Relaxed structures: Rh(001) on SrHfO3(001) (orthorhombic perovskite structure)

The metal film is strained to fit the substrate, and the learned potential PET-MAD placed it. DFT then relaxed the substrate's upper half and the film's two nearest planes, with the rest of the film rigid.

The substrate's slab alone (16 Hf, 48 O and 16 Sr atoms), relaxed in r2SCAN+rVV10:
80
Lattice="5.781 0 0 0 16.2785 0 0 0 28.9507" pbc="T T F"
O 3.882 4.115 5.5
O 3.882 8.093 5.5
O 3.882 12.255 5.5
O 3.882 16.233 5.5
O 0.201 2.034 6.038
O 0.201 10.174 6.038
Sr 2.749 2.035 6.189
Sr 2.749 10.174 6.189
Sr 2.731 6.104 6.349
Sr 2.731 14.244 6.349
Hf 5.54 0.048 6.476
Hf 5.539 4.021 6.476
O 0.145 6.104 6.472
Hf 5.54 8.187 6.476
Hf 5.539 12.161 6.476
O 0.145 14.243 6.472
O 1.655 0.17 7.608
O 1.655 3.899 7.608
O 1.655 8.309 7.608
O 1.655 12.039 7.608
O 4.643 0.25 8.194
O 4.643 3.819 8.194
O 4.643 8.389 8.194
O 4.643 11.959 8.194
O 3.046 6.104 8.876
O 3.046 14.244 8.876
Sr 0.161 2.034 9.342
Hf 2.835 4.086 9.261
Sr 5.63 6.104 9.323
Hf 2.835 8.123 9.261
Sr 0.161 10.174 9.342
Hf 2.835 12.225 9.261
Sr 5.63 14.243 9.323
Hf 2.835 16.262 9.261
O 2.79 2.035 9.633
O 2.79 10.174 9.633
O 1.257 4.371 10.546
O 1.257 7.838 10.546
O 1.257 12.51 10.546
O 1.257 15.977 10.546
O 4.138 4.354 10.942
O 4.138 7.855 10.942
O 4.138 12.493 10.942
O 4.138 15.994 10.942
O 5.692 2.035 11.835
O 5.692 10.174 11.835
Sr 3.054 2.035 12.122
Sr 2.739 6.104 12.148
Sr 3.054 10.174 12.122
Sr 2.739 14.244 12.148
Hf 5.729 4.083 12.213
Hf 5.729 8.126 12.213
Hf 5.729 12.222 12.213
Hf 5.729 16.265 12.213
O 0.154 6.104 12.589
O 0.154 14.244 12.589
O 1.761 0.246 13.274
O 1.761 3.824 13.274
O 1.761 8.386 13.274
O 1.761 11.963 13.274
O 4.559 0.173 13.871
O 4.559 3.896 13.871
O 4.559 8.313 13.871
O 4.559 12.035 13.871
Hf 2.656 0.048 14.993
Hf 2.656 4.021 14.993
O 3.042 6.104 14.993
Hf 2.656 8.188 14.993
Hf 2.656 12.161 14.993
O 3.042 14.244 14.993
Sr 5.629 6.104 15.121
Sr 5.629 14.244 15.121
Sr 5.644 2.035 15.298
Sr 5.644 10.174 15.298
O 3.095 2.035 15.433
O 3.095 10.174 15.433
O 1.001 4.117 15.972
O 1.001 8.092 15.972
O 1.001 12.256 15.972
O 1.001 16.231 15.972

The strained film alone (52 Rh atoms), relaxed in r2SCAN+rVV10:
52
Lattice="5.781 0 0 0 16.2785 0 0 0 28.9507" pbc="T T F"
Rh 0.398 1.245 18.153
Rh 2.621 2.498 18.153
Rh 4.845 3.75 18.153
Rh 1.287 5.002 18.153
Rh 3.511 6.254 18.153
Rh 5.734 7.506 18.153
Rh 2.177 8.759 18.153
Rh 4.4 10.011 18.153
Rh 0.843 11.263 18.153
Rh 3.066 12.515 18.153
Rh 5.29 13.767 18.153
Rh 1.732 15.02 18.153
Rh 3.955 16.272 18.153
Rh 2.178 0.62 19.968
Rh 4.401 1.872 19.968
Rh 0.843 3.124 19.968
Rh 3.067 4.376 19.968
Rh 5.29 5.629 19.968
Rh 1.733 6.881 19.968
Rh 3.956 8.133 19.968
Rh 0.399 9.385 19.968
Rh 2.622 10.637 19.968
Rh 4.846 11.89 19.968
Rh 1.288 13.142 19.968
Rh 3.512 14.394 19.968
Rh 5.735 15.646 19.968
Rh 0.399 1.246 21.854
Rh 2.622 2.498 21.854
Rh 4.846 3.75 21.854
Rh 1.288 5.002 21.854
Rh 3.512 6.255 21.854
Rh 5.735 7.507 21.854
Rh 2.177 8.759 21.854
Rh 4.401 10.011 21.854
Rh 0.843 11.263 21.854
Rh 3.067 12.516 21.854
Rh 5.29 13.768 21.854
Rh 1.733 15.02 21.854
Rh 3.956 16.272 21.854
Rh 2.177 0.62 23.748
Rh 4.401 1.872 23.748
Rh 0.843 3.124 23.748
Rh 3.067 4.376 23.748
Rh 5.29 5.629 23.748
Rh 1.733 6.881 23.748
Rh 3.956 8.133 23.748
Rh 0.399 9.385 23.748
Rh 2.622 10.637 23.748
Rh 4.846 11.89 23.748
Rh 1.288 13.142 23.748
Rh 3.511 14.394 23.748
Rh 5.735 15.646 23.748
